Relaxed point defects in La2Al4O9 (Pbam)

Each is one defect in a periodic cell, named by the atoms that it adds and removes. Nearby atoms may have rearranged, and its site needn't be the most stable one. Unless it was free, the lattice is the bulk crystal's, which may come from another functional.

O in place of one Al atom (Al15La8O37, charge +3), loosely relaxed in r2SCAN:
60
Lattice="7.6375 0 5.6666 -7.6375 0 5.6666 0 -8.3954 5.6666" pbc="T T T"
Al 0.027 -0.098 1.494
O -1.141 -0.599 2.903
Al 1.086 -2.863 2.974
O 0.02 -4.169 3.511
O -3.176 -2.275 4.186
Al 0.065 -0.034 4.271
O 0.859 -1.757 4.354
La 1.18 -5.703 5.497
La -1.163 -2.72 5.536
O -2.627 -4.612 5.607
O 2.606 -3.746 5.647
O 6.489 -0.484 5.686
La 2.757 -1.423 5.793
O -1.111 -0.398 5.779
La -4.908 -1.464 5.863
Al -3.832 -4.151 7.035
O -0.649 -6.574 7.067
O 3.016 -5.978 7.054
Al 3.803 -4.214 7.094
O -2.99 -2.466 7.06
O 4.57 -2.461 7.091
O -6.935 -1.989 7.124
O 0.801 -1.912 7.426
O -3.783 -0.03 7.81
Al 2.779 -7.135 8.381
Al -4.842 -7.049 8.409
Al -2.714 -1.326 8.381
Al 4.885 -1.319 8.412
O 1.189 -7.887 8.518
Al -1.043 -5.803 8.528
O 4.986 -4.754 8.467
O -2.543 -4.737 8.508
O 2.569 -4.027 8.513
O -4.944 -3.619 8.472
O -1.121 -0.53 8.514
Al 6.586 -5.457 8.634
O -1.173 -4.009 8.589
O 0.939 -2.612 8.574
O 0.851 -1.829 9.71
O -4.415 -6.083 9.844
Al 3.881 -4.147 9.838
O 6.799 -6.609 9.949
O 3.176 -6.339 9.908
Al -3.892 -4.147 9.898
O -3.14 -2.208 9.872
O -0.675 -6.6 9.984
La 1.306 -5.694 11.205
La -1.218 -2.754 11.233
O -6.469 -8.072 11.32
O -2.688 -4.587 11.269
O 2.676 -3.766 11.254
La 4.961 -6.958 11.42
O 1.211 -7.983 11.49
La -2.644 -6.899 11.501
O -0.662 -6.349 12.806
O 3.128 -5.901 12.769
Al -0.032 -8.133 12.87
O 3.838 -8.381 13.582
O 1.158 -7.705 14.243
Al -0.059 -8.279 15.559

O in place of one Al atom (Al15La8O37, charge -1), loosely relaxed in r2SCAN:
60
Lattice="7.6375 0 5.6666 -7.6375 0 5.6666 0 -8.3954 5.6666" pbc="T T T"
Al -0.001 -0.019 1.35
O -1.116 -0.657 2.747
Al -2.711 -1.351 2.989
O -3.819 -0.006 3.369
Al 0.111 -0.117 4.106
O 0.755 -1.912 4.166
O -2.937 -2.439 4.34
La -5.024 -1.559 5.355
O 6.461 -0.439 5.482
O -1.139 -0.299 5.482
La 1.122 -5.638 5.82
O -2.602 -4.647 5.792
O 2.648 -3.782 5.777
La 2.572 -1.46 5.779
La -1.082 -2.648 6.044
O -0.932 -6.807 7.049
O -6.778 -1.729 6.987
O 0.752 -1.55 6.966
O 3.122 -6.077 7.176
Al 3.809 -4.255 7.163
Al -3.799 -4.168 7.209
O 4.455 -2.298 7.234
O -3.204 -2.118 7.165
O -0.142 -4.378 7.252
Al -1.084 -5.475 8.215
O 1.166 -7.793 8.391
Al -6.539 -2.827 8.362
O -2.65 -4.695 8.542
O 4.964 -4.704 8.535
O -4.992 -3.64 8.548
O -1.172 -0.519 8.459
Al -4.898 -7.036 8.606
Al 2.753 -7.029 8.628
Al -2.793 -1.263 8.663
O 2.679 -3.446 8.793
O 3.823 -8.317 9.167
O 1.346 -3.949 9.179
O 6.869 -6.355 9.835
O -0.671 -6.18 9.781
O -4.6 -5.928 9.937
O 3.064 -5.885 9.94
Al -3.842 -4.139 9.932
Al 3.966 -4.195 10.031
O 0.705 -2.979 10.017
O -3.055 -2.409 9.981
La -2.572 -6.859 11.024
O -6.522 -8.013 11.138
O 1.199 -7.849 11.161
La 4.867 -6.951 11.255
La 1.127 -5.52 11.338
O -2.662 -4.587 11.418
O 2.758 -3.773 11.476
La -1.227 -2.726 11.514
Al 0.008 -8.293 12.682
O -0.83 -6.579 12.69
O 3.132 -6.164 12.8
O -0.02 -4.126 13.559
Al -1.092 -5.45 14.014
O 1.123 -7.727 14.127
Al -0.154 -8.077 15.421

O in place of one Al atom (Al15La8O37, charge -3), loosely relaxed in r2SCAN:
60
Lattice="7.6375 0 5.6666 -7.6375 0 5.6666 0 -8.3954 5.6666" pbc="T T T"
O -1.083 -0.614 2.875
Al 1.163 -2.811 2.998
O 0.108 -4.172 3.44
O -3.053 -2.201 4.189
Al 0.031 -0.036 4.279
O 0.867 -1.741 4.358
O 2.731 -3.734 5.548
La -1.14 -2.725 5.54
La 1.209 -5.599 5.591
O -2.646 -4.636 5.56
La -5.064 -1.452 5.626
O -1.271 -0.361 5.694
O 6.471 -0.337 5.754
La 2.321 -1.676 6.58
O 3.07 -5.913 7.045
Al -3.808 -4.202 7.048
O -3.006 -2.455 7.02
O 4.801 -2.416 7.031
O -0.862 -6.547 7.124
Al 3.966 -4.172 7.066
O 0.241 -1.838 7.113
Al -0.031 -8.28 7.186
O -6.855 -1.952 7.173
O -3.888 -0.034 7.741
O 3.852 -0.02 7.942
Al 2.754 -7.096 8.313
O 2.895 -3.509 8.341
Al -2.76 -1.283 8.316
Al 4.979 -1.328 8.376
O -2.655 -4.759 8.459
O 0.573 -4.844 8.524
O 5.101 -4.773 8.456
O -4.911 -3.606 8.466
O 1.149 -7.775 8.558
Al -1.088 -5.588 8.595
O -1.296 -0.321 8.56
O -0.239 -4.175 9.582
Al 3.881 -4.078 9.74
O 3.205 -6.263 9.794
Al -3.675 -3.887 9.816
O -3.014 -2.177 9.805
O -0.871 -6.727 9.914
O -4.566 -6.401 9.925
O 6.936 -6.566 9.962
O 0.743 -1.563 10.065
La 1.199 -5.691 10.976
O -2.609 -4.564 11.22
O 2.689 -3.795 11.205
La -0.993 -2.636 11.182
O 1.134 -7.981 11.426
La 4.924 -6.968 11.367
La -2.693 -6.879 11.414
O -6.465 -7.856 11.497
O 3.013 -5.959 12.708
Al -0.126 -8.324 12.819
O -0.631 -6.372 12.766
Al 2.74 -7.089 14.031
O 1.159 -7.864 14.13
Al -0.95 -5.492 14.261
Al -0.001 -8.325 15.583

O in place of one Al atom (Al15La8O37, charge +2, atomic moments summing to 2.6 μB), loosely relaxed in r2SCAN:
60
Lattice="7.6375 0 5.6666 -7.6375 0 5.6666 0 -8.3954 5.6666" pbc="T T T"
Al 0.012 -0.018 1.517
O -1.157 -0.594 2.899
Al 1.084 -2.869 2.961
O -0.016 -4.188 3.43
O -3.225 -2.322 4.151
O 0.84 -1.748 4.324
La 1.156 -5.675 5.46
La -1.199 -2.671 5.466
O -2.598 -4.638 5.647
O 2.653 -3.777 5.62
O -1.2 -0.348 5.685
La -4.973 -1.511 5.773
O 6.449 -0.409 5.77
La 2.638 -1.487 5.917
Al 3.885 -4.237 7.009
O -3.022 -2.412 7.037
O -0.685 -6.473 7.111
O 2.982 -5.907 7.063
Al -3.762 -4.174 7.117
O 4.58 -2.476 7.088
O -6.944 -1.981 7.124
O 0.475 -1.726 7.123
O 3.805 -0.019 7.927
O 1.234 -4.043 8.051
Al -4.864 -7.068 8.422
Al 2.747 -7.047 8.398
Al -2.79 -1.311 8.388
Al 4.878 -1.337 8.406
O 1.17 -7.836 8.529
O -2.53 -4.652 8.512
O 4.911 -4.744 8.483
O -4.955 -3.634 8.478
O 2.469 -3.627 8.45
O -1.14 -0.597 8.528
Al -1.079 -5.629 8.568
Al 6.521 -5.495 8.631
O 0.421 -4.478 9.079
Al -3.812 -4.175 9.838
Al 0.032 -8.365 9.919
O 6.751 -6.655 9.938
O -4.449 -6.124 9.865
O 3.093 -6.092 9.873
Al 3.86 -4.299 9.941
O -3.168 -2.157 9.897
O 0.678 -1.67 9.949
O -0.756 -6.572 9.979
La -1.203 -2.674 11.187
O -2.623 -4.606 11.255
O 2.681 -3.803 11.291
O -6.473 -7.994 11.385
O 1.183 -7.935 11.415
La 1.181 -5.651 11.383
La 4.951 -6.965 11.485
La -2.69 -6.927 11.469
Al -0.037 -8.276 12.825
O -0.756 -6.441 12.837
O 3.104 -5.938 12.773
O -3.774 -8.331 13.557
O 1.133 -7.705 14.217
Al -0.025 -8.325 15.586

O in place of one Al atom (Al15La8O37, charge -2, atomic moments summing to 0.9 μB), loosely relaxed in r2SCAN:
60
Lattice="7.6375 0 5.6666 -7.6375 0 5.6666 0 -8.3954 5.6666" pbc="T T T"
O -1.118 -0.592 2.865
Al 1.134 -2.839 2.974
O 0.076 -4.186 3.452
O -3.107 -2.257 4.153
O 0.858 -1.73 4.307
Al 0.02 -0.009 4.254
La 1.198 -5.617 5.535
O -2.621 -4.635 5.599
O 2.724 -3.758 5.554
La -1.135 -2.704 5.552
La -5.074 -1.468 5.616
O -1.246 -0.363 5.684
O 6.443 -0.337 5.784
La 2.406 -1.568 6.283
Al 3.946 -4.205 7.029
O -3.015 -2.439 7.032
O 0.382 -1.831 7.044
O -0.787 -6.461 7.132
O 3.041 -5.88 7.064
Al -3.806 -4.188 7.071
O 4.692 -2.463 7.065
O -6.89 -1.996 7.147
Al -0.033 -8.269 7.187
O 3.84 -0.029 7.89
Al 2.746 -7.057 8.347
Al -2.785 -1.269 8.333
O 5.062 -4.779 8.448
O 2.843 -3.534 8.392
Al 4.945 -1.332 8.373
O 1.155 -7.786 8.544
O -2.64 -4.733 8.473
O -4.928 -3.622 8.479
O -1.267 -0.392 8.544
Al -1.06 -5.545 8.612
O 0.844 -4.808 8.638
O -0.185 -4.167 9.472
O 3.213 -6.181 9.818
Al 3.891 -4.205 9.818
Al -3.685 -3.899 9.816
O -3.081 -2.151 9.833
O -0.844 -6.693 9.917
O -4.533 -6.448 9.944
O 6.879 -6.591 9.957
O 0.709 -1.591 10.075
La 1.175 -5.659 11.082
O -2.599 -4.571 11.207
O 2.693 -3.81 11.226
La -1.024 -2.627 11.172
O 1.143 -7.953 11.393
La 4.93 -6.953 11.431
La -2.684 -6.898 11.432
O -6.491 -7.878 11.477
O 3.021 -5.955 12.737
Al -0.089 -8.368 12.824
O -0.649 -6.38 12.772
O -3.872 -8.377 13.444
Al 2.747 -7.108 14.043
O 1.152 -7.846 14.148
Al -0.985 -5.503 14.265
Al -0.018 -8.338 15.577

La in place of one O atom (Al16La9O35, charge -1, atomic moments summing to 1.2 μB), loosely relaxed in r2SCAN:
60
Lattice="7.6375 0 5.6666 -7.6375 0 5.6666 0 -8.3954 5.6666" pbc="T T T"
O -1.114 -0.546 2.759
Al 0.961 -3.152 3.133
O 3.789 -0.048 3.255
O -0.063 -4.259 3.942
O -2.991 -2.313 4.034
O 0.864 -1.705 4.115
O -2.623 -4.601 5.537
O 2.623 -3.79 5.55
La -1.198 -2.683 5.552
La 2.806 -1.467 5.561
O 6.359 -0.404 5.631
O -0.964 -0.37 5.709
La 0.919 -5.526 5.789
La -5.302 -1.766 6.685
O 3.074 -6.111 6.985
Al -3.744 -4.226 7.002
Al 3.802 -4.183 7.001
O 4.585 -2.416 6.957
Al -0.163 -8.12 7.078
O -0.896 -6.428 7.124
O -2.991 -2.419 7.132
O 0.849 -1.939 7.107
Al 0.265 -0.239 7.08
Al 4.904 -1.292 8.295
O -2.718 -4.791 8.419
O 4.99 -4.741 8.355
O 2.652 -3.65 8.38
O -5.013 -3.601 8.411
O -1.139 -0.565 8.356
O 1.095 -7.623 8.539
Al 2.757 -7.066 8.455
Al -2.714 -1.349 8.505
Al -1.146 -5.502 8.619
Al 1.121 -2.821 8.622
Al 6.597 -5.358 8.663
O -0.02 -4.159 9.035
O -4.742 -5.995 9.623
Al 0.036 -8.355 9.847
O 6.638 -6.678 9.799
O 3.108 -5.943 9.768
Al -3.878 -4.3 9.785
Al 3.851 -4.064 9.751
O -3.076 -2.443 9.821
O -0.86 -6.611 9.958
O 0.829 -1.665 9.964
La -5.125 -8.035 10.733
La 1.161 -5.53 11.073
La 4.796 -6.936 11.218
O -2.72 -4.689 11.201
O 2.724 -3.693 11.191
La -1.179 -2.804 11.16
O 1.324 -7.94 11.346
La -2.317 -6.869 11.863
O 3.02 -5.867 12.539
O -0.442 -5.914 12.792
O 0.336 -2.963 12.858
O 3.824 -8.329 13.479
Al 2.704 -6.976 13.806
O 1.157 -7.811 14.081
Al -0.168 -8.324 15.484

Al in place of one O atom (Al17La8O35, charge +1), loosely relaxed in r2SCAN:
60
Lattice="7.6375 0 5.6666 -7.6375 0 5.6666 0 -8.3954 5.6666" pbc="T T T"
Al 0.007 -0.052 1.464
Al 1.195 -2.834 2.91
O -1.103 -0.621 2.91
O 0.084 -4.105 3.392
O 0.949 -1.69 4.227
O -3.189 -2.221 4.26
Al 0.056 -0.002 4.273
La -1.011 -2.733 5.35
O -2.668 -4.672 5.547
O 2.601 -3.691 5.659
La 2.707 -1.401 5.738
O 6.504 -0.467 5.656
La 1.033 -5.585 5.767
La -4.981 -1.462 5.815
O -1.119 -0.423 5.775
Al -3.817 -4.321 7.034
O -0.956 -6.78 7.105
O 3.036 -5.959 7.081
Al 3.757 -4.147 7.12
O -6.9 -1.923 7.136
O 0.842 -1.764 7.141
O 4.496 -2.255 7.157
Al 0.109 -0.03 7.167
O -2.522 -2.739 7.304
O -3.81 -0.114 7.902
Al -1.145 -4.026 8.002
Al 2.736 -7.133 8.35
O -4.84 -3.568 8.41
Al -2.621 -1.366 8.436
O -3.383 -7.916 8.496
O 1.122 -7.773 8.506
Al -4.9 -6.886 8.498
Al -1.908 -6.752 8.546
O -2.598 -5.033 8.47
O 5.016 -4.705 8.468
O 2.585 -3.689 8.527
Al 4.89 -1.247 8.531
O -1.111 -0.453 8.54
Al 1.016 -2.814 8.569
O 3.117 -6.211 9.806
Al 3.825 -4.135 9.839
O 6.933 -6.57 9.912
O -4.619 -5.921 9.923
Al -3.88 -4.198 9.918
O -3.079 -2.234 9.914
O -0.916 -6.727 9.962
O 0.894 -1.716 9.959
La 4.984 -6.977 11.092
La 1.144 -5.653 11.061
O -2.701 -4.547 11.336
O 2.675 -3.772 11.306
La -1.137 -2.722 11.314
O -6.438 -7.955 11.421
O 1.197 -7.915 11.36
La -2.584 -6.86 11.709
O 3.023 -6.007 12.67
O -0.586 -6.279 12.775
O 1.271 -7.825 14.191
Al -0.974 -5.417 14.262
Al 0.098 -8.376 15.575

Al in place of one O atom (Al17La8O35, charge +3), loosely relaxed in r2SCAN:
60
Lattice="7.6375 0 5.6666 -7.6375 0 5.6666 0 -8.3954 5.6666" pbc="T T T"
Al 1.776 -0.73 2.76
O -1.009 -0.565 2.836
Al 1.143 -3.093 2.986
O -0.075 -4.184 3.486
O 1.13 -1.68 4.13
O -3.011 -2.26 4.153
La 1.232 -5.685 5.4
La -4.912 -1.452 5.431
O -2.682 -4.599 5.597
O 2.702 -3.792 5.597
La -1.196 -2.789 5.615
O -1.216 -0.448 5.73
O 6.398 -0.406 5.734
La 2.693 -1.522 6.059
Al -0.187 -8.127 7.045
O 3.043 -5.956 7.026
O -3.119 -2.383 7.028
O -0.657 -6.382 7.133
Al -3.846 -4.19 7.074
Al 3.866 -4.198 7.073
O 4.739 -2.486 7.063
O 0.614 -1.995 7.128
O -6.518 -1.937 7.271
O 3.887 -0.045 7.912
O -4.159 -0.163 8.27
Al 2.702 -6.868 8.433
O -2.631 -4.738 8.427
O 2.675 -3.526 8.422
Al -2.785 -1.387 8.434
Al 5.014 -1.342 8.362
O 4.944 -4.82 8.463
O -4.956 -3.821 8.518
O -1.258 -0.515 8.502
Al -1.068 -5.494 8.613
Al 6.532 -5.546 8.621
Al 1.024 -2.901 8.601
O 0.023 -4.226 9.161
Al -3.73 -4.168 9.834
Al 3.805 -4.183 9.807
O -0.802 -6.655 9.917
O -4.432 -6.299 9.884
O 3.068 -6.029 9.885
O -3.108 -2.309 9.889
O 0.729 -1.741 9.913
Al -0.137 -8.326 10.035
O 6.813 -6.654 9.951
O 2.63 -3.732 11.236
La -1.135 -2.741 11.177
La 1.115 -5.626 11.271
O -2.591 -4.634 11.251
O -6.513 -7.987 11.424
O 1.135 -7.997 11.38
La 4.889 -6.886 11.405
La -2.655 -6.885 11.468
O 3.011 -5.986 12.698
Al -0.033 -8.381 12.848
O -0.681 -6.439 12.816
Al 2.788 -7.113 14.041
O 1.174 -7.863 14.198
Al -0.063 -8.384 15.556

Al in place of one O atom (Al17La8O35, charge -1), loosely relaxed in r2SCAN:
60
Lattice="7.6375 0 5.6666 -7.6375 0 5.6666 0 -8.3954 5.6666" pbc="T T T"
Al 1.904 -0.791 2.767
O -1.13 -0.459 2.86
Al -2.681 -1.308 2.981
O -3.813 -0.059 3.519
O 0.036 -3.999 4.057
O -2.92 -2.418 4.299
La -4.932 -1.426 5.456
O -1.172 -0.357 5.582
O 6.382 -0.433 5.601
La 1.102 -5.594 5.714
O 2.648 -3.68 5.718
La 2.802 -1.345 5.725
O -2.596 -4.57 5.753
La -1.081 -2.715 5.803
Al -0.16 -8.38 6.984
O 0.814 -1.71 7.032
O -0.74 -6.638 7.109
O -3.034 -2.307 7.142
O 3.153 -5.936 7.155
Al 3.839 -4.136 7.167
Al -3.696 -4.023 7.153
O 4.628 -2.191 7.15
O -6.857 -1.677 7.213
O 0.026 -4.161 7.898
Al -1.042 -5.475 8.394
O -5.021 -3.894 8.407
Al -6.653 -3.191 8.417
Al 1.083 -2.827 8.377
O -1.24 -0.58 8.445
O -2.646 -4.773 8.526
O 5.043 -4.677 8.519
O 2.715 -3.468 8.528
Al 2.924 -6.947 8.579
Al -2.926 -1.229 8.575
Al -4.867 -7.144 8.655
O 3.915 -8.222 9.508
O 6.925 -6.526 9.835
Al -0.058 -8.128 9.903
O -0.608 -6.35 9.87
O 3.047 -5.801 9.911
Al -3.873 -4.194 9.889
Al 3.888 -4.117 9.9
O -3.122 -2.435 9.884
O 0.659 -1.958 9.856
O -4.613 -5.992 9.972
La 4.977 -6.84 11.202
O -6.561 -7.986 11.27
O 1.136 -7.938 11.317
La -1.16 -2.767 11.288
La -2.677 -6.858 11.37
O -2.684 -4.577 11.355
O 2.737 -3.71 11.394
La 1.278 -5.647 11.554
Al -0.04 -8.343 12.783
O -0.802 -6.6 12.812
O 3.185 -6.484 12.76
O -0.015 -4.173 12.951
O 1.16 -7.863 14.169
Al -0.918 -5.3 14.156
Al -0.091 -8.337 15.477

Al in place of one O atom (Al17La8O35, charge +4, atomic moments summing to 0.4 μB), loosely relaxed in r2SCAN:
60
Lattice="7.6375 0 5.6666 -7.6375 0 5.6666 0 -8.3954 5.6666" pbc="T T T"
Al 1.76 -0.539 2.528
O -1.125 -0.58 2.801
Al 1.148 -3.046 2.997
O -0.169 -4.097 3.408
O 1.145 -1.561 4.024
O -3.075 -2.338 4.148
Al -0.07 -0.003 4.297
La 1.334 -5.798 5.479
La -4.922 -1.383 5.455
O 2.717 -3.798 5.566
La -1.224 -2.811 5.646
O -1.221 -0.468 5.633
O -2.742 -4.583 5.657
O 6.531 -0.337 5.665
La 2.636 -1.496 5.979
O 1.367 -7.981 6.679
O 3.183 -5.932 6.906
Al 3.875 -4.189 7.004
Al -0.356 -8.045 7.127
O -0.738 -6.294 7.11
Al -3.93 -4.193 7.125
O 4.776 -2.583 7.09
O -3.223 -2.353 7.061
O 0.596 -2.085 7.084
O -6.476 -2.012 7.234
O 3.83 -0.14 7.751
O 3.507 -8.387 8.379
Al 3.533 -6.566 8.445
O 2.672 -3.598 8.424
Al 4.934 -1.405 8.359
Al -2.863 -1.319 8.423
O -1.346 -0.472 8.362
O 4.854 -5.154 8.53
O -2.673 -4.734 8.491
Al -1.06 -5.406 8.619
O -4.97 -3.854 8.617
Al 1.028 -2.892 8.596
O -0.014 -4.145 9.25
Al -0.223 -0.027 9.687
O -0.714 -6.667 9.81
Al -3.639 -3.909 9.845
O 6.923 -6.659 9.95
Al 3.747 -4.142 9.885
O -3.062 -2.18 9.928
O 0.723 -1.658 9.891
O -4.636 -7.031 10.032
O 3.048 -6.039 9.986
La -2.607 -6.875 11.196
La 1.11 -5.66 11.228
O -2.542 -4.578 11.193
O 2.572 -3.72 11.265
La -1.001 -2.712 11.316
O 1.121 -8.004 11.364
La 4.839 -6.852 11.482
Al -0.107 -8.327 12.729
O -0.709 -6.441 12.761
O 2.974 -6.011 12.791
Al 2.692 -7.285 13.993
O 1.063 -7.947 14.09
Al -1.035 -5.572 14.27

Al in place of one O atom (Al17La8O35, charge -2, atomic moments summing to 0.4 μB), loosely relaxed in r2SCAN:
60
Lattice="7.6375 0 5.6666 -7.6375 0 5.6666 0 -8.3954 5.6666" pbc="T T T"
Al 1.832 -0.811 2.821
O -1.202 -0.436 2.831
Al -2.73 -1.312 2.965
O -3.846 -0.055 3.51
O 0.028 -4.056 4.06
O -2.929 -2.419 4.295
La -4.9 -1.403 5.536
La 2.772 -1.334 5.637
O -1.182 -0.364 5.593
O 6.398 -0.432 5.613
La 1.112 -5.601 5.722
O -2.596 -4.576 5.749
O 2.644 -3.679 5.702
La -1.072 -2.709 5.8
Al -0.158 -8.378 7.001
O 0.828 -1.708 7.035
O -0.715 -6.622 7.112
O -3.037 -2.335 7.141
O 4.595 -2.201 7.137
O 3.151 -5.917 7.152
Al 3.835 -4.119 7.158
Al -3.711 -4.047 7.151
O -6.874 -1.683 7.212
O 0.023 -4.142 7.926
Al -1.031 -5.471 8.402
O -5.024 -3.88 8.418
Al -6.67 -3.196 8.441
Al 1.093 -2.806 8.388
O -1.202 -0.62 8.438
O -2.647 -4.797 8.522
O 5.044 -4.672 8.515
O 2.711 -3.481 8.531
Al -2.931 -1.198 8.539
Al 3.043 -6.995 8.551
Al -4.888 -7.131 8.654
O 4.11 -8.141 9.507
O 6.912 -6.55 9.844
Al -0.081 -8.175 9.902
O -0.592 -6.368 9.858
O 3.052 -5.825 9.896
Al -3.866 -4.183 9.886
Al 3.882 -4.13 9.899
O -3.094 -2.432 9.858
O 0.679 -1.947 9.873
O -4.625 -5.982 9.968
O -6.551 -7.981 11.286
O 1.128 -7.926 11.323
La -2.685 -6.855 11.34
La 4.973 -6.855 11.257
O -2.682 -4.553 11.35
La -1.169 -2.749 11.285
O 2.734 -3.725 11.392
La 1.259 -5.643 11.512
Al -0.041 -8.344 12.787
O -0.802 -6.601 12.812
O 3.15 -6.417 12.777
O -0.02 -4.172 12.954
O 1.15 -7.852 14.174
Al -0.921 -5.319 14.163
Al -0.089 -8.351 15.483
